Relaxed structures from a DFT study of SiClI adsorbed on Mo/Si-terminated tetragonal MoSi2(110)

They can include metastable forms and reference structures, such as a clean host or a free molecule. Learned potentials proposed many of the starting structures, and made any amorphous part.

A slab (ClIMo28Si57), relaxed in rev-vdW-DF2 with the first 42 atoms held:
87
Lattice="12.0174 0 0 -6.0044 10.4182 0 0 0 22.5" pbc="T T F"
Si 10.746 0.245 6
Mo 8.155 0.744 6
Si 5.564 1.243 6
Si 3.021 1.733 6
Mo 0.43 2.232 6
Si 9.857 2.732 6
Si 7.314 3.222 6
Mo 4.723 3.721 6
Si 2.132 4.22 6
Si -0.411 4.71 6
Mo -3.002 5.209 6
Si 6.424 5.708 6
Si 3.881 6.198 6
Mo 1.29 6.697 6
Si -1.301 7.197 6
Si -3.844 7.686 6
Mo 5.583 8.186 6
Si 2.992 8.685 6
Si 0.449 9.175 6
Mo -2.142 9.674 6
Si -4.733 10.173 6
Mo 0 0 8.274
Si 9.426 0.499 8.274
Si 6.884 0.989 8.274
Mo 4.293 1.488 8.274
Si 1.702 1.988 8.274
Si -0.841 2.477 8.274
Mo 8.585 2.977 8.274
Si 5.994 3.476 8.274
Si 3.451 3.966 8.274
Mo 0.86 4.465 8.274
Si -1.731 4.964 8.274
Si 7.744 5.454 8.274
Mo 5.153 5.953 8.274
Si 2.562 6.452 8.274
Si 0.019 6.942 8.274
Mo -2.572 7.441 8.274
Si 6.854 7.941 8.274
Si 4.312 8.431 8.274
Mo 1.721 8.93 8.274
Si -0.871 9.429 8.274
Si -3.413 9.919 8.274
Mo 8.152 0.751 10.509
Mo 0.421 2.228 10.518
Mo 4.725 3.725 10.502
Mo 9.016 5.2 10.5
Mo 1.296 6.694 10.508
Mo 5.583 8.19 10.517
Si 0.47 9.168 10.537
Si -4.757 10.177 10.539
Si 10.722 0.252 10.561
Si 5.563 1.249 10.603
Si 3.027 1.74 10.596
Si 9.855 2.737 10.565
Si 7.307 3.223 10.565
Si 2.136 4.216 10.56
Si -0.415 4.715 10.561
Si 6.431 5.706 10.559
Si 3.882 6.192 10.562
Si -1.302 7.189 10.603
Si -3.84 7.679 10.599
Si 3.009 8.68 10.55
Mo -2.139 9.672 10.591
Mo 8.586 3.002 12.712
Mo 0.862 4.46 12.707
Mo 5.155 5.932 12.704
Mo 1.772 8.918 12.692
Mo 11.977 0.01 12.758
Si 9.384 0.512 12.817
Mo 4.283 1.477 12.788
Si 1.656 2.027 12.834
Si -0.83 2.511 12.808
Si 5.962 3.452 12.805
Si 3.474 3.942 12.805
Si -1.748 4.994 12.809
Si 7.77 5.47 12.8
Si 2.555 6.449 12.817
Si 0.08 6.93 12.84
Mo -2.579 7.442 12.791
Si 6.802 7.913 12.845
Si 4.345 8.392 12.825
Si -0.673 9.409 12.811
Si -3.593 9.978 12.793
Si 6.948 0.991 12.865
Si -2.158 9.584 14.513
I -5.717 10.402 15.527
Cl -1.802 9.612 16.552

A slab (ClIMo28Si57), relaxed in rev-vdW-DF2 with the first 42 atoms held:
87
Lattice="12.0174 0 0 -6.0044 10.4182 0 0 0 22.5" pbc="T T F"
Si 10.746 0.245 6
Mo 8.155 0.744 6
Si 5.564 1.243 6
Si 3.021 1.733 6
Mo 0.43 2.232 6
Si 9.857 2.732 6
Si 7.314 3.222 6
Mo 4.723 3.721 6
Si 2.132 4.22 6
Si -0.411 4.71 6
Mo -3.002 5.209 6
Si 6.424 5.708 6
Si 3.881 6.198 6
Mo 1.29 6.697 6
Si -1.301 7.197 6
Si -3.844 7.686 6
Mo 5.583 8.186 6
Si 2.992 8.685 6
Si 0.449 9.175 6
Mo -2.142 9.674 6
Si -4.733 10.173 6
Mo 0 0 8.274
Si 9.426 0.499 8.274
Si 6.884 0.989 8.274
Mo 4.293 1.488 8.274
Si 1.702 1.988 8.274
Si -0.841 2.477 8.274
Mo 8.585 2.977 8.274
Si 5.994 3.476 8.274
Si 3.451 3.966 8.274
Mo 0.86 4.465 8.274
Si -1.731 4.964 8.274
Si 7.744 5.454 8.274
Mo 5.153 5.953 8.274
Si 2.562 6.452 8.274
Si 0.019 6.942 8.274
Mo -2.572 7.441 8.274
Si 6.854 7.941 8.274
Si 4.312 8.431 8.274
Mo 1.721 8.93 8.274
Si -0.871 9.429 8.274
Si -3.413 9.919 8.274
Mo 8.156 0.736 10.5
Mo 0.436 2.229 10.508
Mo 4.723 3.726 10.517
Si -0.391 4.704 10.537
Si 6.401 5.713 10.54
Mo 1.287 6.705 10.51
Mo 5.575 8.182 10.518
Mo -2.14 9.679 10.502
Si 10.743 0.25 10.561
Si 5.57 1.241 10.559
Si 3.022 1.728 10.562
Si 9.855 2.725 10.603
Si 7.317 3.215 10.599
Si 2.148 4.215 10.55
Mo -2.999 5.207 10.591
Si 3.857 6.205 10.561
Si -1.301 7.203 10.603
Si -3.838 7.693 10.595
Si 2.991 8.691 10.565
Si 0.443 9.177 10.565
Si -4.729 10.17 10.56
Mo 4.295 1.469 12.704
Mo 0.911 4.454 12.692
Mo 1.722 8.956 12.712
Mo -6.003 10.415 12.707
Si 9.409 0.529 12.809
Si 6.909 1.006 12.8
Si 1.694 1.985 12.817
Si -0.781 2.467 12.839
Mo 8.578 2.978 12.792
Si 5.943 3.45 12.843
Si 3.484 3.929 12.824
Si -1.535 4.947 12.812
Si 7.567 5.515 12.794
Mo 5.113 5.964 12.758
Si 2.52 6.465 12.818
Mo -2.581 7.433 12.787
Si 6.809 7.982 12.833
Si 4.324 8.466 12.807
Si -0.901 9.407 12.804
Si -3.391 9.898 12.804
Si 0.084 6.945 12.865
Si 8.998 5.118 14.517
I 5.444 5.933 15.527
Cl -2.664 5.164 16.556

A slab (ClIMo28Si57), relaxed in rev-vdW-DF2 with the first 42 atoms held:
87
Lattice="12.0174 0 0 -6.0044 10.4182 0 0 0 22.5" pbc="T T F"
Si 10.746 0.245 6
Mo 8.155 0.744 6
Si 5.564 1.243 6
Si 3.021 1.733 6
Mo 0.43 2.232 6
Si 9.857 2.732 6
Si 7.314 3.222 6
Mo 4.723 3.721 6
Si 2.132 4.22 6
Si -0.411 4.71 6
Mo -3.002 5.209 6
Si 6.424 5.708 6
Si 3.881 6.198 6
Mo 1.29 6.697 6
Si -1.301 7.197 6
Si -3.844 7.686 6
Mo 5.583 8.186 6
Si 2.992 8.685 6
Si 0.449 9.175 6
Mo -2.142 9.674 6
Si -4.733 10.173 6
Mo 0 0 8.274
Si 9.426 0.499 8.274
Si 6.884 0.989 8.274
Mo 4.293 1.488 8.274
Si 1.702 1.988 8.274
Si -0.841 2.477 8.274
Mo 8.585 2.977 8.274
Si 5.994 3.476 8.274
Si 3.451 3.966 8.274
Mo 0.86 4.465 8.274
Si -1.731 4.964 8.274
Si 7.744 5.454 8.274
Mo 5.153 5.953 8.274
Si 2.562 6.452 8.274
Si 0.019 6.942 8.274
Mo -2.572 7.441 8.274
Si 6.854 7.941 8.274
Si 4.312 8.431 8.274
Mo 1.721 8.93 8.274
Si -0.871 9.429 8.274
Si -3.413 9.919 8.274
Mo 8.153 0.742 10.51
Mo 0.431 2.238 10.502
Mo 4.724 3.728 10.518
Mo -2.994 5.217 10.52
Mo 1.291 6.694 10.51
Mo -2.145 9.659 10.519
Si 10.746 0.25 10.586
Si 5.564 1.245 10.556
Si 3.016 1.734 10.555
Si 9.859 2.727 10.56
Si 7.31 3.221 10.565
Si 2.138 4.219 10.566
Si -0.411 4.705 10.56
Si 6.424 5.703 10.584
Si 3.876 6.197 10.597
Si -1.284 7.192 10.57
Si -3.829 7.681 10.56
Mo 5.578 8.172 10.588
Si 2.981 8.684 10.559
Si 0.437 9.178 10.555
Si -4.732 10.18 10.581
Mo 0.014 0.041 12.748
Mo 4.292 1.496 12.697
Mo 8.584 2.977 12.711
Mo 0.857 4.454 12.71
Mo 1.681 8.935 12.702
Si 9.387 0.512 12.831
Si 6.891 0.985 12.811
Si 1.687 2 12.803
Si -0.824 2.477 12.803
Si 5.963 3.463 12.815
Si 3.474 3.947 12.815
Si -1.74 4.93 12.807
Si 7.785 5.412 12.809
Mo 5.161 5.95 12.815
Si 2.501 6.457 12.84
Si 0.054 6.936 12.816
Mo -2.554 7.426 12.787
Si 6.956 7.933 12.813
Si -0.895 9.457 12.819
Si -3.376 9.959 12.823
Si 4.179 8.485 12.88
Si 5.601 8.143 14.69
Cl 5.163 5.979 15.359
I -2.874 7.418 15.548

A slab (ClIMo28Si57), relaxed in rev-vdW-DF2 with the first 42 atoms held:
87
Lattice="12.0174 0 0 -6.0044 10.4182 0 0 0 22.5" pbc="T T F"
Si 10.746 0.245 6
Mo 8.155 0.744 6
Si 5.564 1.243 6
Si 3.021 1.733 6
Mo 0.43 2.232 6
Si 9.857 2.732 6
Si 7.314 3.222 6
Mo 4.723 3.721 6
Si 2.132 4.22 6
Si -0.411 4.71 6
Mo -3.002 5.209 6
Si 6.424 5.708 6
Si 3.881 6.198 6
Mo 1.29 6.697 6
Si -1.301 7.197 6
Si -3.844 7.686 6
Mo 5.583 8.186 6
Si 2.992 8.685 6
Si 0.449 9.175 6
Mo -2.142 9.674 6
Si -4.733 10.173 6
Mo 0 0 8.274
Si 9.426 0.499 8.274
Si 6.884 0.989 8.274
Mo 4.293 1.488 8.274
Si 1.702 1.988 8.274
Si -0.841 2.477 8.274
Mo 8.585 2.977 8.274
Si 5.994 3.476 8.274
Si 3.451 3.966 8.274
Mo 0.86 4.465 8.274
Si -1.731 4.964 8.274
Si 7.744 5.454 8.274
Mo 5.153 5.953 8.274
Si 2.562 6.452 8.274
Si 0.019 6.942 8.274
Mo -2.572 7.441 8.274
Si 6.854 7.941 8.274
Si 4.312 8.431 8.274
Mo 1.721 8.93 8.274
Si -0.871 9.429 8.274
Si -3.413 9.919 8.274
Si 10.765 0.242 10.539
Mo 8.147 0.737 10.542
Si 5.543 1.239 10.544
Mo 0.432 2.233 10.512
Mo 4.721 3.72 10.517
Mo 9.015 5.193 10.529
Mo 1.294 6.721 10.541
Mo 5.586 8.183 10.512
Mo -2.15 9.671 10.509
Si 3.01 1.736 10.564
Si 9.866 2.736 10.575
Si 7.308 3.224 10.581
Si 2.131 4.228 10.573
Si -0.408 4.714 10.574
Si 6.426 5.705 10.575
Si 3.882 6.195 10.578
Si -1.299 7.191 10.574
Si -3.846 7.678 10.562
Si 3.005 8.688 10.555
Si 0.433 9.178 10.572
Si -4.724 10.17 10.564
Si 9.501 0.481 12.729
Mo 4.276 1.472 12.707
Mo 0.869 4.483 12.727
Mo 5.151 5.95 12.729
Mo -2.581 7.428 12.711
Mo -5.995 10.411 12.707
Si 6.813 1.054 12.76
Si 1.67 1.998 12.832
Si -0.785 2.489 12.824
Mo 8.599 2.944 12.77
Si 5.945 3.495 12.843
Si 3.467 3.949 12.83
Si -1.753 4.982 12.838
Si 7.779 5.441 12.841
Si 6.845 7.937 12.817
Si 4.366 8.421 12.833
Mo 1.737 8.992 12.788
Si -0.939 9.411 12.835
Si -3.396 9.906 12.828
Si 2.539 6.482 12.857
Si 0.054 6.951 12.872
Si 1.475 10.145 14.898
I 8.499 2.147 15.546
Cl -0.079 10.12 16.311

A slab (ClIMo28Si57), relaxed in rev-vdW-DF2 with the first 42 atoms held:
87
Lattice="12.0174 0 0 -6.0044 10.4182 0 0 0 22.5" pbc="T T F"
Si 10.746 0.245 6
Mo 8.155 0.744 6
Si 5.564 1.243 6
Si 3.021 1.733 6
Mo 0.43 2.232 6
Si 9.857 2.732 6
Si 7.314 3.222 6
Mo 4.723 3.721 6
Si 2.132 4.22 6
Si -0.411 4.71 6
Mo -3.002 5.209 6
Si 6.424 5.708 6
Si 3.881 6.198 6
Mo 1.29 6.697 6
Si -1.301 7.197 6
Si -3.844 7.686 6
Mo 5.583 8.186 6
Si 2.992 8.685 6
Si 0.449 9.175 6
Mo -2.142 9.674 6
Si -4.733 10.173 6
Mo 0 0 8.274
Si 9.426 0.499 8.274
Si 6.884 0.989 8.274
Mo 4.293 1.488 8.274
Si 1.702 1.988 8.274
Si -0.841 2.477 8.274
Mo 8.585 2.977 8.274
Si 5.994 3.476 8.274
Si 3.451 3.966 8.274
Mo 0.86 4.465 8.274
Si -1.731 4.964 8.274
Si 7.744 5.454 8.274
Mo 5.153 5.953 8.274
Si 2.562 6.452 8.274
Si 0.019 6.942 8.274
Mo -2.572 7.441 8.274
Si 6.854 7.941 8.274
Si 4.312 8.431 8.274
Mo 1.721 8.93 8.274
Si -0.871 9.429 8.274
Si -3.413 9.919 8.274
Si 10.756 0.244 10.545
Mo 0.432 2.231 10.502
Mo 4.719 3.724 10.511
Mo -3.001 5.204 10.519
Mo 1.293 6.701 10.52
Mo 5.588 8.185 10.506
Mo -2.143 9.672 10.519
Mo 8.144 0.749 10.569
Si 5.551 1.256 10.565
Si 3.007 1.736 10.56
Si 9.867 2.734 10.564
Si 7.311 3.223 10.597
Si 2.135 4.218 10.563
Si -0.413 4.711 10.566
Si 6.43 5.706 10.568
Si 3.881 6.202 10.563
Si -1.296 7.193 10.569
Si -3.842 7.683 10.569
Si 2.997 8.677 10.58
Si 0.443 9.168 10.585
Si -4.724 10.169 10.562
Mo 0.01 0.001 12.705
Mo 4.263 1.502 12.711
Mo 0.859 4.462 12.709
Mo 5.155 5.96 12.714
Mo -2.572 7.427 12.72
Si 9.496 0.506 12.768
Si 6.724 0.877 12.843
Si 1.663 1.987 12.813
Si -0.794 2.473 12.829
Mo 8.613 2.985 12.794
Si 5.959 3.498 12.841
Si 3.473 3.971 12.817
Si -1.756 4.954 12.826
Si 7.763 5.449 12.841
Si 2.541 6.418 12.818
Si 0.058 6.928 12.822
Si 6.829 7.938 12.814
Si 4.357 8.419 12.81
Mo 1.752 8.908 12.779
Si -3.389 9.919 12.83
Si -0.935 9.396 12.852
Si 7.726 1.761 14.779
I 2.073 9.61 15.571
Cl 6.478 2.45 16.326
